Relaxed structures from a DFT study of the aqueous equilibrium [In(HO2)2(H2O)4]⁺ + HO2⁻ ⇌ [In(HO2)3(H2O)3] + H2O; ligand, in any protonation state: peroxide

They can include metastable forms and fragments. Learned potentials proposed many of the starting structures.

A dissolved species (9 H, 1 In and 9 O atoms, singlet), relaxed in B3LYP-D4 in a continuum of water:
19
pbc="F F F"
In -0.271 0.152 0.103
O -1.454 2.849 0.625
O -1.71 1.467 1.019
O 1.427 0.543 1.349
O 1.779 -0.628 2.142
O -1.305 -1.562 -2.171
O -1.785 -0.55 -1.236
O 0.321 1.961 -1.168
O 1.116 -1.147 -1.197
O -0.66 -1.562 1.576
H -1.022 3.223 1.413
H 2.479 -1.05 1.613
H -1.388 -1.111 -3.03
H -0.208 2.64 -0.682
H 1.252 2.224 -1.073
H 0.425 -1.584 -1.754
H 1.554 -1.854 -0.695
H 0.225 -1.581 2.014
H -0.775 -2.429 1.152

A dissolved species (7 H, 1 In and 8 O atoms, singlet), relaxed in B3LYP-D4 in a continuum of water:
16
pbc="F F F"
In 0.015 0.262 0.056
O -0.07 1.209 1.939
O 1.09 2.067 2.137
O 1.266 -1.419 -0.183
O 0.486 -2.645 -0.082
O -1.133 1.024 -1.538
O -2.368 0.266 -1.683
O 1.724 1.676 -0.445
O -1.712 -1.125 0.578
H -1.293 -1.995 0.393
H -2.196 -0.268 -2.478
H 1.882 2.055 0.452
H 0.43 -2.937 -1.009
H 1.643 1.543 2.744
H -2.311 -0.94 -0.179
H 2.547 1.226 -0.702

A dissolved species (9 H, 1 In and 9 O atoms, singlet), relaxed in B3LYP-D4 in a continuum of water:
19
pbc="F F F"
In -0.227 -0.149 0.113
O -1.806 2.371 0.341
O -1.914 0.992 0.813
O 1.165 0.099 1.718
O 1.985 1.286 1.499
O -0.679 -1.627 -2.506
O -1.396 -0.769 -1.569
O 0.599 1.782 -0.793
O 1.439 -1.311 -0.97
O -0.952 -1.962 1.318
H -1.651 2.865 1.165
H 1.667 1.893 2.19
H -0.593 -1.059 -3.291
H -0.156 2.368 -0.553
H 1.291 1.963 -0.115
H 0.898 -1.687 -1.71
H 1.776 -2.065 -0.459
H -0.348 -2.233 2.031
H -1.096 -2.76 0.78

A dissolved species (9 H, 1 In and 9 O atoms, singlet), relaxed in B3LYP-D4 in a continuum of water:
19
pbc="F F F"
In 0.318 0.114 0.124
O 0.198 1.296 1.901
O -1.196 1.698 2.091
O 2.678 -0.397 -1.622
O 2.397 0.285 -0.363
O -0.562 1.501 -1.255
O -1.142 2.634 -0.534
O 0.925 -1.709 1.419
O 0.193 -1.388 -1.593
O -1.77 -0.619 0.776
H -1.346 2.274 1.306
H 2.728 0.337 -2.26
H -2.064 2.623 -0.846
H 0.205 -2.345 1.565
H 1.654 -2.225 1.034
H 1.129 -1.318 -1.902
H 0.076 -2.304 -1.289
H -2.428 -0.579 0.062
H -1.993 0.122 1.386

A dissolved species (11 H, 1 In and 10 O atoms, singlet), relaxed in B3LYP-D4 in a continuum of water:
22
pbc="F F F"
In -0.003 0.017 -0.015
O -2.286 -1.421 1.312
O -1.144 -0.597 1.672
O 0.079 -1.72 -1.335
O 1.389 -2.359 -1.367
O 1.285 1.018 -1.391
O 1.855 2.237 -0.824
O -1.335 2.009 -0.222
O 0.913 1.508 1.59
O 1.906 -1.085 0.885
O -2.237 -0.37 -1.167
H -1.926 -2.325 1.334
H 1.84 -1.907 -2.103
H 2.809 2.048 -0.85
H -1.646 2.354 0.631
H -2.133 1.678 -0.669
H 1.387 2.077 0.939
H 0.255 2.083 2.011
H 1.685 -1.575 1.693
H 1.988 -1.763 0.169
H -2.565 -0.9 -0.404
H -2.115 -1.006 -1.89

A dissolved species (7 H, 1 In and 8 O atoms, singlet), relaxed in B3LYP-D4 in a continuum of water:
16
pbc="F F F"
In -0.233 -0.243 0.356
O -0.132 -0.563 -2.597
O -1.124 -0.575 -1.531
O -1.965 -0.066 1.589
O -2.339 1.332 1.754
O 0.689 -1.702 1.574
O 1.92 -2.192 0.972
O 0.075 1.928 0.803
O 1.766 -0.079 -0.719
H -0.324 0.275 -3.054
H -3.055 1.445 1.103
H 1.641 -3.028 0.556
H -0.812 2.157 1.175
H 0.207 2.49 0.021
H 1.478 -0.295 -1.635
H 2.208 -0.884 -0.366

A dissolved species with 12 outer waters (33 H, 1 In and 21 O atoms, singlet), relaxed in B3LYP-D4 in a continuum of water:
55
pbc="F F F"
In -0.975 0.132 -0.382
O -0.897 2.828 0.968
O -1.649 1.585 1.068
O 1.054 -0.055 0.388
O 1.391 -1.396 0.81
O -3.259 -1.02 -2.057
O -2.957 0.103 -1.188
O -0.189 2 -1.471
O -0.241 -1.038 -2.174
O -1.268 -1.764 0.835
H -0.048 2.613 1.451
H 1.765 -1.795 -0.023
H -2.951 -0.718 -2.954
H -0.335 2.632 -0.723
H 0.797 1.922 -1.565
H -0.889 -1.699 -2.468
H 0.612 -1.528 -2.011
H -0.323 -2.014 0.971
H -1.688 -2.466 0.251
O 1.421 1.998 2.055
H 1.351 1.159 1.525
H 1.28 1.711 2.992
O 3.426 3.165 0.6
H 3.203 4.096 0.452
H 2.745 2.834 1.236
O 0.79 0.921 4.489
H 1.099 0.02 4.237
H -0.174 0.924 4.259
O -1.834 0.953 3.683
H -1.759 1.203 2.722
H -2.091 0.004 3.659
O 3.921 -0.477 -2.645
H 3.846 -0.353 -3.604
H 3.477 0.314 -2.243
O -2.545 -3.338 -0.844
H -2.808 -2.557 -1.394
H -1.972 -3.874 -1.413
O 2.474 1.412 -1.336
H 2.092 0.757 -0.693
H 2.899 2.09 -0.758
O -2.725 2.241 -2.87
H -1.804 2.455 -2.639
H -2.942 1.53 -2.212
O 1.708 -1.56 3.581
H 1.637 -1.529 2.602
H 1.128 -2.29 3.847
O 2.116 -2.196 -1.639
H 2.832 -1.646 -2.063
H 2.289 -3.118 -1.879
O -2.489 0.007 -4.468
H -1.551 -0.169 -4.64
H -2.508 0.913 -4.073
O -2.473 -1.754 3.355
H -2.05 -1.816 2.469
H -1.96 -2.351 3.92

A dissolved species with 12 outer waters (35 H, 1 In and 22 O atoms, singlet), relaxed in B3LYP-D4 in a continuum of water:
58
pbc="F F F"
In -0.206 0.347 -0.031
O -2.506 -1.168 1.275
O -1.297 -0.455 1.622
O 0.13 -1.473 -1.302
O 1.487 -1.986 -1.361
O 0.945 1.514 -1.396
O 1.759 2.52 -0.732
O -1.662 2.269 0.054
O 0.742 1.787 1.689
O 1.778 -0.621 0.845
O -1.972 0.159 -1.54
H -2.153 -1.991 0.837
H 1.912 -1.366 -2.02
H 2.672 2.323 -1.082
H -1.76 2.593 0.978
H -1.221 3.019 -0.42
H 1.338 2.275 1.081
H 0.079 2.437 2.018
H 1.49 -1.146 1.629
H 1.932 -1.284 0.126
H -2.64 0.785 -1.22
H -2.431 -0.713 -1.669
O 0.235 -4.404 1.914
H 0.397 -3.582 2.431
H -0.21 -5.006 2.529
O -3.175 -2.248 -1.957
H -4.112 -2.253 -1.708
H -2.729 -2.811 -1.291
O 4.123 1.839 -1.865
H 3.746 1.1 -2.394
H 4.754 1.421 -1.259
O 0.523 -1.878 2.962
H -0.245 -1.422 2.52
H 0.836 -1.233 3.626
O 1.194 0.568 4.182
H 1.235 1.041 3.321
H 1.853 0.992 4.752
O -0.272 4.305 -1.173
H -0.23 5.099 -0.618
H 0.594 3.857 -1.047
O 2.4 -0.05 -2.972
H 1.937 -0.136 -3.84
H 1.826 0.566 -2.434
O -1.476 3.08 2.662
H -1.66 3.906 3.132
H -1.633 2.331 3.298
O -1.381 -3.244 -0.036
H -0.73 -2.646 -0.505
H -0.854 -3.747 0.627
O -0.725 -2.07 -3.738
H -1.692 -2.08 -3.671
H -0.426 -1.824 -2.815
O -1.639 0.765 4.019
H -1.602 0.3 3.143
H -0.71 0.714 4.325
O 0.856 -0.447 -5.241
H 0.39 0.365 -5.492
H 0.182 -0.996 -4.765
